Relaxed point defects in NaGeS2 (P-1)

Each is one defect in a periodic cell, named by the atoms that it adds and removes. Nearby atoms may have rearranged, and its site needn't be the most stable one. Unless it was free, the lattice is the bulk crystal's, which may come from another functional.

One interstitial Ge atom (Ge19Na18S36, charge -2), relaxed in r2SCAN:
73
Lattice="-0.9021 -5.7411 -10.0812 -10.5591 -8.1201 -0.0808 -10.3117 8.7227 -0.1182" pbc="T T T"
Na -7.935 -5.679 -10.084
Na -15.056 -5.442 -10.106
Na -11.487 2.851 -10.013
Ge -4.149 -3.512 -9.588
S -11.503 -11.243 -9.518
S -9.067 -3.047 -9.287
S -15.985 -2.885 -9.309
S -13.863 1.076 -9.338
S -17.468 -7.036 -9.23
Ge -11.15 -3.607 -9.155
S -10.397 -7.437 -9.138
Ge -18.178 -3.088 -9.13
Ge -4.543 -5.705 -8.36
Na -13.017 -9.064 -8.337
Na -9.6 -0.465 -8.265
Na -16.418 -0.319 -8.259
Ge -18.573 -5.325 -8.171
Ge -11.54 -5.747 -8.106
S -6.567 -6.274 -7.71
S -13.6 -6.222 -7.669
S -5.239 -2.477 -7.685
S -12.281 -2.342 -7.625
S -10.052 2.215 -7.575
S -18.938 -2.002 -7.231
Na -7.788 -3.811 -6.856
Na -14.836 -3.689 -6.861
Na -10.966 4.819 -6.851
S -3.312 -5.364 -6.407
S -17.312 -5.182 -6.228
S -10.378 -5.248 -6.188
Ge -4.616 -3.599 -5.813
S -12.021 -9.511 -5.693
Ge -11.652 -3.402 -5.665
S -8.507 -1.221 -5.727
S -15.253 -1.11 -5.702
Ge -18.411 -3.335 -5.497
Na -15.871 1.748 -5.291
Na -9.067 1.541 -5.067
Na -12.716 -6.786 -5.044
Ge -3.244 -2.03 -4.552
S -6.248 -4.234 -4.536
Ge -10.218 -1.761 -4.527
Ge -16.944 -1.722 -4.487
S -13.288 -4.034 -4.405
S -18.325 0.053 -4.299
S -9.615 4.265 -4.272
S -4.595 -0.226 -4.129
S -11.469 0.106 -3.998
Na -6.989 -1.717 -3.352
Na -20.929 -1.2 -3.413
Na -13.893 -1.405 -3.28
S -2.727 -3.11 -2.575
S -9.589 -2.826 -2.552
S -15.22 1.115 -2.612
S -8.228 0.889 -2.474
S -12.124 -7.391 -2.361
S -16.46 -2.531 -2.386
Ge -17.39 0.91 -2.387
S -8.27 -5.959 -2.283
Ge -3.692 0.298 -2.095
Ge -10.321 0.574 -2.063
Na -5.226 -4.936 -1.931
Na -11.848 -4.693 -1.892
Na -8.337 3.685 -1.841
S -5.01 1.821 -1.166
Ge -3.885 -1.856 -1.051
Ge -17.732 -1.141 -1.09
Ge -10.699 -1.563 -1.001
S -11.399 2.296 -1.045
S -5.938 -2.52 -0.807
S -12.756 -2.201 -0.829
S -9.209 6.248 -0.845
Ge -8.629 -4.728 -0.252

One interstitial Ge atom (Ge19Na18S36, charge -4), loosely relaxed in r2SCAN:
73
Lattice="-0.9021 -5.7411 -10.0812 -10.5591 -8.1201 -0.0808 -10.3117 8.7227 -0.1182" pbc="T T T"
Na -11.549 -13.771 -10.151
Na -14.609 -5.191 -10.15
S -17.068 -8.408 -9.771
S -12.775 -11.318 -9.431
S -9.947 -7.38 -9.442
Ge -4.523 -3.18 -9.362
S -9.039 -3.048 -9.363
S -15.934 -2.704 -9.319
Ge -11.049 -3.875 -9.166
S -13.799 1.36 -9.227
Ge -17.998 -3.391 -9.085
Na -9.675 -0.48 -8.355
Na -6.165 -8.814 -8.308
Na -13.423 -8.871 -8.197
Ge -4.672 -5.495 -8.225
Ge -11.488 -6.12 -8.084
Ge -18.288 -5.565 -8.006
S -12.229 -2.45 -7.769
S -8.951 -10.685 -7.669
S -14.753 -6.389 -7.653
S -9.927 2.333 -7.704
S -6.697 -6.176 -7.629
Ge -16.725 -7.492 -7.547
S -5.211 -2.364 -7.025
Na -1.004 -3.944 -6.933
Na -7.731 -3.684 -6.811
Na -14.942 -3.595 -6.838
S -3.424 -5.466 -6.231
S -10.223 -5.152 -6.241
S -17.449 -4.649 -6.006
S -15.49 -0.884 -5.864
S -11.962 -9.525 -5.79
Ge -11.583 -3.411 -5.801
Ge -18.804 -2.901 -5.754
S -8.49 -1.112 -5.795
Na -12.92 -6.752 -5.363
Ge -4.553 -3.687 -5.401
Na -15.979 1.838 -5.199
Na -9.169 1.733 -5.139
Ge -17.244 -1.375 -4.687
S -13.29 -3.977 -4.594
Ge -10.195 -1.76 -4.648
S -9.899 4.51 -4.457
Ge -3.008 -2.127 -4.422
S -6.26 -4.285 -4.184
S -4.368 -0.35 -4.133
S -11.445 0.08 -4.062
S -18.284 0.497 -3.911
Na -6.903 -1.579 -3.439
Na -13.955 -1.439 -3.375
Na -20.806 -1.022 -3.435
S -16.587 -2.645 -2.941
S -11.721 -7.305 -2.752
S -9.529 -2.868 -2.736
S -8.146 1.029 -2.666
S -14.98 1.13 -2.528
S -2.397 -2.947 -2.343
Ge -3.295 0.506 -2.282
Ge -10.204 0.559 -2.18
Na -12.227 -4.646 -1.984
Ge -17.047 0.725 -1.992
Na -8.53 3.717 -1.974
S -4.456 2.255 -1.862
Na -15.352 3.921 -1.878
Ge -10.445 -1.572 -1.105
Ge -17.438 -1.548 -1.105
S -11.306 2.214 -1.108
Ge -3.616 -1.539 -1.024
S -7.856 -6.28 -0.92
S -5.695 -2.18 -0.903
S -9.042 6.27 -0.911
S -12.545 -2.015 -0.817
Na -6.895 0.289 -0.114

One interstitial Ge atom (Ge19Na18S36, charge +3, atomic moments summing to 0.7 μB), relaxed in r2SCAN:
73
Lattice="-0.9021 -5.7411 -10.0812 -10.5591 -8.1201 -0.0808 -10.3117 8.7227 -0.1182" pbc="T T T"
S -15.859 -2.9 -9.58
S -17.213 -7.17 -9.372
S -8.947 -3.057 -9.423
S -12.649 -11.499 -9.339
Ge -11.025 -3.635 -9.273
Ge -17.955 -3.379 -9.343
S -10.37 -7.508 -9.227
S -13.726 0.883 -9.216
Ge -4.153 -3.96 -9.11
Na -16.545 -0.443 -8.481
Na -13.259 -8.902 -8.363
Ge -18.378 -5.519 -8.316
Na -9.569 -0.548 -8.344
Ge -11.465 -5.78 -8.231
Ge -4.499 -6.137 -8.094
S -13.542 -6.161 -7.792
S -12.135 -2.317 -7.777
S -19.022 -2.036 -7.843
S -9.877 2.183 -7.753
S -5.307 -2.733 -7.579
S -6.576 -6.557 -7.457
Na -14.664 -3.648 -7.104
Na -7.902 -3.825 -6.954
Na -11.069 4.694 -6.915
S -17.171 -4.994 -6.427
S -10.337 -5.249 -6.262
S -3.495 -5.71 -6.057
Ge -18.409 -3.14 -5.917
S -15.266 -0.664 -5.879
S -12.178 -9.665 -5.807
Ge -11.581 -3.352 -5.798
S -8.316 -1.29 -5.774
Ge -4.702 -3.747 -5.621
Na -12.808 -6.782 -5.222
Na -8.911 1.568 -5.183
Ge -15.954 1.747 -5.247
Ge -16.967 -1.49 -4.743
S -13.319 -3.905 -4.637
Ge -10.085 -1.778 -4.639
S -9.491 4.434 -4.57
S -6.423 -4.574 -4.481
Ge -3.256 -2.085 -4.447
S -18.154 0.506 -4.27
S -11.295 0.104 -4.133
S -4.453 -0.2 -3.935
Na -9.434 -5.625 -3.565
Na -20.894 -1.214 -3.577
Na -13.725 -1.33 -3.499
Na -6.984 -1.514 -3.292
S -15.034 1.361 -2.916
S -16.324 -2.491 -2.787
S -9.531 -2.878 -2.665
S -11.727 -7.338 -2.65
S -8.105 0.953 -2.591
S -2.604 -3.166 -2.521
Ge -17.089 0.887 -2.256
Ge -10.186 0.548 -2.179
Ge -3.236 0.307 -2.058
Na -12.499 -4.643 -1.954
Na -8.391 3.691 -2.021
Na -5.086 -4.728 -1.898
Ge -17.469 -1.283 -1.236
S -7.887 -6.132 -1.142
Ge -10.634 -1.584 -1.112
S -11.304 2.241 -1.145
S -12.726 -2.112 -0.972
Ge -3.628 -1.823 -0.99
S -4.4 1.956 -0.993
S -8.987 6.303 -1.049
S -5.747 -2.249 -0.815
Na -13.74 0.383 -0.189
Na -20.78 0.575 -0.232
Na -6.979 0.198 -0.134

One interstitial Ge atom (Ge19Na18S36, charge +1, atomic moments summing to 0.6 μB), loosely relaxed in r2SCAN:
73
Lattice="-0.9021 -5.7411 -10.0812 -10.5591 -8.1201 -0.0808 -10.3117 8.7227 -0.1182" pbc="T T T"
Na -14.85 -5.388 -10.123
S -12.584 -11.356 -9.385
S -17.468 -7.307 -9.368
S -9.112 -3.001 -9.394
Ge -11.195 -3.566 -9.267
S -15.964 -2.761 -9.251
S -10.383 -7.394 -9.224
Ge -4.121 -3.752 -9.183
Ge -18.122 -3.401 -9.242
S -13.849 1.079 -9.236
Na -9.735 -0.502 -8.383
Na -13.219 -8.873 -8.311
Na -6.646 -8.875 -8.326
Ge -18.588 -5.624 -8.344
Ge -11.503 -5.705 -8.182
Ge -4.593 -5.881 -8.133
S -19.218 -2.123 -7.754
S -10.121 2.196 -7.808
S -6.691 -6.191 -7.691
S -5.212 -2.43 -7.67
S -12.343 -2.306 -7.696
S -13.541 -6.193 -7.626
Ge -15.105 -2.987 -6.96
Na -7.834 -3.651 -6.922
Na -0.902 -4.012 -6.809
S -17.495 -5.277 -6.405
S -10.294 -5.134 -6.309
S -3.447 -5.413 -6.197
S -15.492 -0.844 -6.003
S -12.02 -9.555 -5.801
Ge -18.523 -3.231 -5.822
S -8.512 -1.11 -5.816
Ge -4.666 -3.524 -5.706
Ge -11.617 -3.343 -5.743
Na -15.064 -5.669 -5.334
Na -12.156 -6.866 -5.16
Na -9.234 1.607 -5.182
Na -5.788 -6.747 -5.069
Ge -17.284 -1.417 -4.701
Ge -10.19 -1.7 -4.595
S -6.377 -4.04 -4.497
Ge -3.185 -1.953 -4.529
S -9.687 4.372 -4.541
S -13.216 -3.928 -4.398
S -11.474 0.132 -4.068
S -8.088 -8.101 -3.993
S -4.428 -0.067 -3.99
Na -20.872 -1.159 -3.527
Na -7.018 -1.486 -3.406
Na -13.96 -1.314 -3.385
S -16.562 -2.52 -2.788
S -9.585 -2.78 -2.636
S -8.224 1.012 -2.596
S -15.122 1.23 -2.57
S -11.75 -7.369 -2.538
S -2.648 -3.004 -2.54
Ge -17.241 0.909 -2.196
Ge -10.307 0.628 -2.15
Na -5.155 -4.74 -2.01
Ge -3.291 0.419 -2.047
Na -8.539 3.738 -2.018
Na -11.96 -4.611 -1.947
Ge -17.699 -1.28 -1.243
Ge -10.691 -1.505 -1.091
S -4.372 2.17 -1.081
S -11.436 2.339 -1.148
S -7.881 -6.016 -1.043
Ge -3.764 -1.715 -1.014
S -9.212 6.25 -1.005
S -5.857 -2.257 -0.912
S -12.759 -2.097 -0.896
Na -7.017 0.247 -0.101
Na -0.108 -0.055 -0.013

One interstitial Ge atom (Ge19Na18S36, charge -1, atomic moments summing to 0.6 μB), loosely relaxed in r2SCAN:
73
Lattice="-0.9021 -5.7411 -10.0812 -10.5591 -8.1201 -0.0808 -10.3117 8.7227 -0.1182" pbc="T T T"
Na -7.913 -5.642 -10.081
Na -14.985 -5.422 -10.131
Na -1.196 -5.875 -9.935
S -11.446 -11.117 -9.63
Ge -4.119 -3.584 -9.484
S -9.053 -3.031 -9.288
S -15.957 -2.859 -9.335
S -13.874 1.06 -9.299
S -17.456 -7.047 -9.248
S -10.413 -7.425 -9.126
Ge -11.132 -3.598 -9.146
Ge -18.091 -3.16 -9.065
Na -13.115 -8.988 -8.307
Ge -4.595 -5.756 -8.305
Na -16.427 -0.308 -8.254
Ge -18.543 -5.383 -8.157
Na -9.652 -0.476 -8.247
Ge -11.532 -5.734 -8.097
S -6.617 -6.307 -7.671
S -13.602 -6.179 -7.672
S -5.25 -2.485 -7.677
S -12.25 -2.324 -7.617
S -10.049 2.263 -7.623
S -18.926 -2.013 -7.277
Na -7.805 -3.808 -6.853
Na -14.819 -3.667 -6.871
Na -0.685 -3.87 -6.746
S -3.327 -5.372 -6.38
S -17.31 -5.194 -6.224
S -10.384 -5.247 -6.173
Ge -4.631 -3.597 -5.79
S -12.035 -9.507 -5.71
Ge -11.651 -3.4 -5.656
S -8.515 -1.207 -5.716
S -15.257 -1.109 -5.71
Ge -18.421 -3.34 -5.511
Na -15.874 1.75 -5.282
Na -12.723 -6.78 -5.056
Na -9.109 1.549 -5.066
S -6.269 -4.222 -4.52
Ge -3.245 -2.023 -4.543
Ge -10.222 -1.752 -4.517
Ge -16.94 -1.735 -4.502
S -13.312 -4.022 -4.426
S -18.325 0.034 -4.313
S -9.634 4.278 -4.304
S -4.572 -0.211 -4.092
S -11.471 0.108 -3.982
Na -20.933 -1.198 -3.427
Na -6.996 -1.686 -3.345
Na -13.897 -1.396 -3.28
S -2.717 -3.094 -2.56
S -15.23 1.148 -2.603
S -9.62 -2.817 -2.545
S -8.226 0.904 -2.474
S -12.062 -7.41 -2.39
S -16.476 -2.546 -2.404
Ge -17.379 0.861 -2.408
S -8.383 -6.063 -2.334
Ge -3.63 0.312 -2.076
Na -5.114 -4.879 -1.978
Na -11.956 -4.672 -1.955
Ge -10.313 0.574 -2.048
Na -8.38 3.684 -1.84
Ge -17.745 -1.168 -1.099
S -4.892 1.88 -1.126
Ge -3.873 -1.841 -1.029
Ge -10.724 -1.556 -0.985
S -11.393 2.301 -1.032
S -5.931 -2.498 -0.81
S -12.786 -2.186 -0.823
S -9.222 6.248 -0.845
Ge -8.527 -5.062 -0.3

One interstitial Ge atom (Ge19Na18S36, charge -3, atomic moments summing to 0.6 μB), loosely relaxed in r2SCAN:
73
Lattice="-0.9021 -5.7411 -10.0812 -10.5591 -8.1201 -0.0808 -10.3117 8.7227 -0.1182" pbc="T T T"
Na -14.611 -5.182 -10.161
S -17.088 -8.4 -9.749
S -12.626 -11.292 -9.43
S -9.936 -7.382 -9.446
S -9.057 -3.062 -9.361
Ge -4.264 -3.471 -9.273
S -15.942 -2.7 -9.346
Ge -11.07 -3.881 -9.161
S -13.766 1.226 -9.232
Ge -17.994 -3.395 -9.087
Na -9.681 -0.485 -8.355
Na -6.32 -8.889 -8.279
Na -13.413 -8.783 -8.253
Ge -4.57 -5.685 -8.185
Ge -11.496 -6.132 -8.093
Ge -18.298 -5.551 -7.985
S -12.253 -2.466 -7.753
S -8.927 -10.667 -7.667
S -14.774 -6.36 -7.651
S -6.633 -6.184 -7.665
S -9.936 2.344 -7.701
Ge -16.739 -7.465 -7.544
S -5.202 -2.392 -7.288
Na -0.935 -3.921 -6.89
Na -7.785 -3.694 -6.854
Na -14.951 -3.58 -6.838
S -3.387 -5.428 -6.205
S -10.256 -5.187 -6.221
S -17.454 -4.638 -5.995
S -15.492 -0.855 -5.878
S -12.024 -9.462 -5.807
Ge -11.597 -3.422 -5.79
S -8.485 -1.118 -5.804
Ge -18.793 -2.884 -5.746
Ge -4.59 -3.607 -5.513
Na -12.915 -6.712 -5.357
Na -5.681 -6.866 -5.055
Na -9.169 1.746 -5.138
Ge -10.192 -1.765 -4.655
Ge -17.23 -1.365 -4.691
S -13.307 -3.967 -4.562
Ge -3.09 -2.025 -4.464
S -9.91 4.547 -4.468
S -6.295 -4.203 -4.309
S -4.421 -0.226 -4.058
S -11.43 0.086 -4.072
S -18.292 0.49 -3.906
Na -6.953 -1.541 -3.412
Na -13.949 -1.401 -3.404
Na -20.829 -1.019 -3.441
S -16.574 -2.647 -2.949
S -11.748 -7.294 -2.703
S -9.525 -2.873 -2.737
S -8.138 1.05 -2.674
S -14.997 1.161 -2.543
S -2.475 -2.975 -2.44
Ge -3.283 0.456 -2.177
Ge -10.198 0.569 -2.187
Na -12.131 -4.589 -2.002
Ge -17.049 0.713 -1.993
Na -8.601 3.719 -1.959
Na -5.153 -4.809 -1.796
S -4.413 2.181 -1.432
Ge -17.432 -1.564 -1.118
Ge -10.43 -1.563 -1.112
S -11.31 2.217 -1.113
Ge -3.642 -1.633 -1.018
S -7.873 -6.302 -0.917
S -5.728 -2.211 -0.893
S -9.039 6.273 -0.919
S -12.535 -2.006 -0.838
Na -10.467 -8.022 -0.106
Na -6.904 0.294 -0.135

One interstitial S atom (Ge18Na18S37, charge +2), loosely relaxed in r2SCAN:
73
Lattice="-0.9021 -5.7411 -10.0812 -10.5591 -8.1201 -0.0808 -10.3117 8.7227 -0.1182" pbc="T T T"
S -16.164 -2.454 -9.487
S -12.513 -11.349 -9.415
Ge -18.27 -3.361 -9.354
S -8.968 -2.997 -9.379
S -17.319 -7.213 -9.344
S -10.415 -7.5 -9.165
Ge -4.02 -3.793 -9.15
Ge -11.034 -3.608 -9.244
S -13.447 1.143 -9.214
S -16.464 -0.462 -8.986
Na -13.24 -8.844 -8.336
Ge -18.411 -5.549 -8.286
Na -9.761 -0.534 -8.3
Ge -11.484 -5.732 -8.192
Ge -4.382 -5.934 -8.105
S -13.586 -6.079 -7.788
S -19.351 -2.203 -7.758
S -9.928 2.211 -7.772
S -6.508 -6.253 -7.749
S -12.17 -2.346 -7.712
S -5.152 -2.52 -7.627
Na -8.295 -8.265 -7.184
Na -7.808 -3.737 -6.879
Na -14.734 -3.549 -6.914
Na -0.923 -4.054 -6.795
S -17.254 -5.007 -6.405
S -10.339 -5.293 -6.257
S -3.334 -5.481 -6.131
S -15.484 -0.99 -5.909
S -12.006 -9.499 -5.803
Ge -18.594 -3.24 -5.795
S -8.472 -1.194 -5.827
Ge -4.574 -3.593 -5.672
Ge -11.583 -3.411 -5.739
Na -12.724 -6.73 -5.203
Na -9.052 1.535 -5.163
Na -15.91 1.757 -5.201
Ge -17.131 -1.598 -4.666
Ge -10.138 -1.793 -4.586
S -6.275 -4.147 -4.457
S -13.289 -3.981 -4.548
Ge -3.114 -1.991 -4.504
S -9.707 4.269 -4.513
S -18.368 0.299 -4.184
S -11.372 0.068 -4.038
S -4.438 -0.207 -3.898
Na -7.024 -1.557 -3.523
Na -13.908 -1.41 -3.465
Na -20.815 -1.211 -3.527
S -11.718 -7.368 -2.65
S -16.536 -2.633 -2.697
S -9.491 -2.875 -2.632
S -8.114 0.904 -2.562
S -2.46 -3.091 -2.544
S -15.16 1.156 -2.501
Na -15.147 3.877 -2.297
Ge -17.277 0.786 -2.202
Na -11.952 -4.654 -2.076
Ge -3.219 0.395 -2.065
Ge -10.205 0.537 -2.123
Na -8.472 3.659 -1.994
Ge -17.674 -1.366 -1.179
S -8.114 -6.194 -1.144
Ge -10.629 -1.615 -1.104
S -11.308 2.258 -1.123
S -12.696 -2.222 -0.969
Ge -3.339 -1.75 -0.958
S -4.34 2.049 -1.013
S -9.181 6.179 -0.932
S -5.492 -2.494 -0.629
Na -13.803 0.173 -0.21
Na -10.489 -8.095 -0.141
Na -6.789 0.407 -0.114

One interstitial S atom (Ge18Na18S37, charge -2), loosely relaxed in r2SCAN:
73
Lattice="-0.9021 -5.7411 -10.0812 -10.5591 -8.1201 -0.0808 -10.3117 8.7227 -0.1182" pbc="T T T"
Na -14.802 -5.298 -10.191
Na -1.078 -5.804 -10.011
S -13.847 1.011 -9.454
S -15.924 -2.75 -9.435
S -12.591 -11.348 -9.324
Ge -18.006 -3.314 -9.271
S -9.006 -2.959 -9.282
S -17.358 -7.189 -9.246
Ge -11.041 -3.659 -9.164
S -10.476 -7.583 -9.067
Ge -4.131 -3.798 -9.062
Na -16.494 -0.228 -8.393
Na -13.361 -8.859 -8.259
Ge -18.414 -5.449 -8.235
Ge -11.489 -5.787 -8.111
Na -10.111 -0.41 -8.144
Ge -4.392 -6.005 -7.999
S -6.546 -6.278 -7.66
S -13.599 -6.078 -7.705
S -12.255 -2.453 -7.669
S -5.288 -2.403 -7.73
S -19.152 -2.063 -7.739
S -9.929 2.333 -7.729
Na -14.831 -3.543 -6.884
Na -7.772 -3.733 -6.825
S -12.606 0.353 -6.776
Na -1.049 -3.997 -6.698
S -13.287 2.254 -6.378
S -17.324 -4.99 -6.265
S -10.363 -5.264 -6.169
S -12.096 -9.439 -5.775
Ge -4.57 -3.74 -5.833
Ge -18.626 -3.153 -5.766
S -8.554 -1.149 -5.753
S -15.495 -0.985 -5.754
Ge -11.631 -3.396 -5.667
Na -5.676 -6.873 -5.071
Na -12.684 -6.741 -5.121
Na -9.162 1.598 -5.121
Ge -3.386 -1.896 -4.655
Ge -17.211 -1.536 -4.58
S -6.325 -4.117 -4.493
S -13.334 -3.967 -4.466
Ge -10.216 -1.726 -4.506
S -9.76 4.36 -4.484
S -4.508 0.1 -4.062
S -18.434 0.343 -4.061
S -11.388 0.154 -3.89
Na -21.047 -1.17 -3.457
Na -6.925 -1.562 -3.444
Na -13.93 -1.322 -3.449
S -2.773 -2.976 -2.642
S -9.59 -2.833 -2.561
S -16.606 -2.609 -2.608
S -15.17 1.164 -2.575
S -11.814 -7.345 -2.536
S -8.131 0.99 -2.505
Ge -3.381 0.437 -2.117
Ge -17.263 0.818 -2.149
Na -5.167 -4.733 -2.006
Ge -10.194 0.565 -2.003
Na -12.168 -4.636 -1.906
Na -8.524 3.72 -1.927
Ge -3.849 -1.691 -1.111
Ge -17.697 -1.311 -1.081
S -7.977 -6.141 -1.027
Ge -10.664 -1.571 -0.981
S -4.371 2.145 -0.993
S -11.312 2.29 -1.025
S -5.94 -2.244 -0.893
S -12.772 -2.073 -0.9
S -9.216 6.225 -0.853
Na -6.749 0.363 -0.072

One interstitial S atom (Ge18Na18S37, charge -4), loosely relaxed in r2SCAN:
73
Lattice="-0.9021 -5.7411 -10.0812 -10.5591 -8.1201 -0.0808 -10.3117 8.7227 -0.1182" pbc="T T T"
Na -11.373 -13.699 -10.153
Na -15.129 -5.524 -10.194
S -16.105 -2.952 -9.572
S -14.032 -0.003 -9.648
S -12.505 -11.248 -9.352
Ge -18.18 -3.457 -9.279
S -9.058 -3.082 -9.329
Ge -11.139 -3.619 -9.216
S -10.554 -7.51 -9.149
S -17.512 -7.224 -9.015
Ge -3.93 -4.151 -8.921
Na -6.563 -8.932 -8.731
Na -13.504 -8.914 -8.345
Na -9.811 -0.472 -8.32
Ge -11.614 -5.748 -8.173
Ge -18.6 -5.501 -8.101
Ge -3.958 -6.624 -7.828
S -6.275 -6.366 -7.777
S -19.173 -2.058 -7.789
S -13.707 -6.112 -7.749
S -5.285 -2.554 -7.716
S -12.266 -2.299 -7.74
S -10.141 2.257 -7.6
Na -14.894 -3.651 -7.078
Na -7.749 -3.924 -6.977
Na -0.918 -3.808 -6.744
S -15.81 -1.095 -6.567
S -10.49 -5.219 -6.229
S -17.381 -5.01 -6.242
S -14.122 -0.005 -6.09
S -12.181 -9.303 -5.867
S -3.31 -5.065 -5.863
S -8.602 -1.147 -5.815
Ge -4.769 -3.434 -5.707
Ge -11.719 -3.316 -5.749
Ge -18.462 -3.001 -5.714
Na -5.742 -6.787 -5.11
Na -12.799 -6.668 -5.078
Na -9.169 1.738 -5.067
S -13.451 -3.874 -4.578
Ge -3.366 -1.793 -4.633
Ge -10.259 -1.714 -4.56
S -6.499 -4.079 -4.519
Ge -16.819 -1.523 -4.524
S -9.672 4.508 -4.501
S -18.378 0.317 -4.161
S -11.459 0.159 -3.983
S -4.486 0.07 -3.895
Na -7.003 -1.468 -3.534
Na -14.004 -1.311 -3.456
Na -10.621 -9.829 -3.407
S -2.693 -3.048 -2.859
S -9.631 -2.803 -2.618
S -15.211 1.089 -2.629
S -11.777 -7.384 -2.546
S -8.196 0.988 -2.543
Ge -17.286 0.55 -2.197
Na -5.213 -4.86 -2.07
Ge -10.27 0.603 -2.078
Ge -3.288 0.266 -1.931
Na -8.521 3.764 -1.931
Na -12.45 -4.732 -1.823
S -16.526 -3.29 -1.787
S -5.934 -2.274 -1.178
S -8.108 -6.432 -1.051
Ge -3.739 -2.008 -1.121
Ge -10.743 -1.545 -1.065
S -11.362 2.339 -1.111
S -12.837 -2.085 -0.983
Ge -17.626 -1.611 -1.029
S -4.295 1.969 -0.929
S -9.247 6.276 -0.834
Na -6.538 0.329 -0.134

One interstitial S atom (Ge18Na18S37, charge +1, atomic moments summing to 0.6 μB), loosely relaxed in r2SCAN:
73
Lattice="-0.9021 -5.7411 -10.0812 -10.5591 -8.1201 -0.0808 -10.3117 8.7227 -0.1182" pbc="T T T"
S -16.226 -2.462 -9.465
S -12.494 -11.354 -9.41
Ge -18.513 -3.053 -9.434
S -8.942 -3.008 -9.358
S -17.398 -7.103 -9.319
Ge -11.022 -3.589 -9.262
S -10.407 -7.489 -9.186
Ge -4.001 -3.801 -9.154
S -13.454 1.137 -9.219
S -16.481 -0.473 -8.959
Ge -18.507 -5.317 -8.383
Na -13.193 -8.858 -8.331
Na -9.639 -0.461 -8.336
Ge -11.484 -5.719 -8.228
Ge -4.375 -5.937 -8.106
S -13.577 -6.092 -7.803
S -9.984 2.262 -7.771
S -6.5 -6.236 -7.737
S -12.164 -2.339 -7.73
S -5.137 -2.527 -7.634
S -19.375 -2.079 -7.426
Na -8.328 -8.196 -7.057
Na -7.79 -3.742 -6.881
Na -14.767 -3.573 -6.936
Na -11.188 4.663 -6.839
S -17.302 -4.992 -6.459
S -10.332 -5.292 -6.29
S -3.326 -5.482 -6.133
S -15.406 -1.054 -5.874
S -12.037 -9.529 -5.768
Ge -11.572 -3.405 -5.761
S -8.443 -1.201 -5.828
Ge -4.587 -3.611 -5.674
Ge -18.587 -3.271 -5.675
Na -12.715 -6.747 -5.209
Na -8.974 1.548 -5.212
Na -15.866 1.696 -5.211
S -13.256 -3.998 -4.554
Ge -10.127 -1.78 -4.605
Ge -17.053 -1.699 -4.636
S -6.295 -4.181 -4.478
Ge -3.153 -2.009 -4.483
S -9.678 4.177 -4.376
S -18.332 0.17 -4.27
S -11.341 0.09 -4.062
S -4.468 -0.215 -3.89
Na -7.022 -1.596 -3.499
Na -13.878 -1.4 -3.467
Na -20.806 -1.274 -3.532
S -11.73 -7.396 -2.652
S -9.501 -2.857 -2.643
S -16.457 -2.641 -2.614
S -8.076 0.87 -2.556
S -2.515 -3.121 -2.53
S -15.123 1.112 -2.541
Ge -17.272 0.794 -2.305
Na -15.309 3.82 -2.238
Na -11.893 -4.673 -2.081
Ge -3.228 0.369 -2.063
Ge -10.181 0.563 -2.141
Na -8.373 3.655 -1.96
S -8.121 -6.18 -1.523
Ge -17.655 -1.316 -1.197
S -11.24 2.313 -1.16
Ge -10.633 -1.585 -1.118
S -12.686 -2.232 -0.98
S -4.332 2.036 -1.011
Ge -3.372 -1.767 -0.949
S -9.157 6.18 -0.945
S -5.52 -2.486 -0.594
Na -20.772 0.62 -0.278
Na -14.049 0.018 -0.149
Na -6.782 0.387 -0.103

One interstitial S atom (Ge18Na18S37, charge -1, atomic moments summing to 0.6 μB), loosely relaxed in r2SCAN:
73
Lattice="-0.9021 -5.7411 -10.0812 -10.5591 -8.1201 -0.0808 -10.3117 8.7227 -0.1182" pbc="T T T"
Na -14.798 -5.304 -10.201
Na -1.032 -5.8 -10.024
S -15.938 -2.774 -9.437
S -13.887 0.998 -9.449
S -12.603 -11.389 -9.305
Ge -18.019 -3.341 -9.278
S -8.995 -2.971 -9.301
S -17.385 -7.226 -9.227
Ge -11.045 -3.625 -9.156
S -10.457 -7.536 -9.057
Ge -4.144 -3.81 -9.081
Na -16.599 -0.273 -8.401
Na -13.319 -8.85 -8.272
Ge -18.426 -5.471 -8.226
Na -9.898 -0.461 -8.197
Ge -4.518 -6.03 -8.099
Ge -11.494 -5.753 -8.1
S -6.642 -6.298 -7.701
S -13.599 -6.063 -7.703
S -5.282 -2.425 -7.717
S -19.149 -2.077 -7.74
S -9.949 2.306 -7.711
S -12.21 -2.373 -7.647
Na -14.824 -3.552 -6.894
Na -7.783 -3.745 -6.839
S -12.582 0.601 -6.774
Na -0.976 -3.932 -6.707
S -17.325 -5.008 -6.267
S -13.549 2.304 -6.323
S -10.357 -5.239 -6.165
S -12.054 -9.395 -5.776
Ge -4.524 -3.634 -5.813
Ge -18.609 -3.165 -5.769
S -15.497 -0.995 -5.777
Ge -11.619 -3.379 -5.652
S -8.533 -1.173 -5.732
Na -5.863 -6.948 -5.081
Na -12.677 -6.696 -5.115
Na -9.146 1.594 -5.106
Ge -3.31 -1.85 -4.63
Ge -17.192 -1.558 -4.574
S -6.251 -4.15 -4.528
S -13.332 -3.949 -4.469
Ge -10.194 -1.742 -4.473
S -9.75 4.371 -4.487
S -4.488 0.088 -4.06
S -18.431 0.313 -4.059
S -11.381 0.129 -3.865
Na -20.998 -1.161 -3.455
Na -6.928 -1.546 -3.444
Na -13.945 -1.342 -3.407
S -2.746 -2.966 -2.649
S -16.584 -2.622 -2.606
S -15.174 1.157 -2.599
S -11.81 -7.344 -2.527
S -9.57 -2.839 -2.531
S -8.137 0.986 -2.515
Ge -3.37 0.439 -2.106
Ge -17.258 0.801 -2.144
Na -5.149 -4.773 -1.99
Ge -10.194 0.569 -1.985
Na -12.136 -4.629 -1.912
Na -8.525 3.716 -1.936
Ge -3.867 -1.701 -1.13
Ge -17.693 -1.328 -1.081
S -7.989 -6.164 -1.032
Ge -10.659 -1.569 -0.964
S -4.385 2.136 -0.994
S -11.315 2.301 -1.022
S -5.949 -2.273 -0.929
S -12.76 -2.091 -0.881
S -9.214 6.216 -0.858
Na -6.82 0.333 -0.094
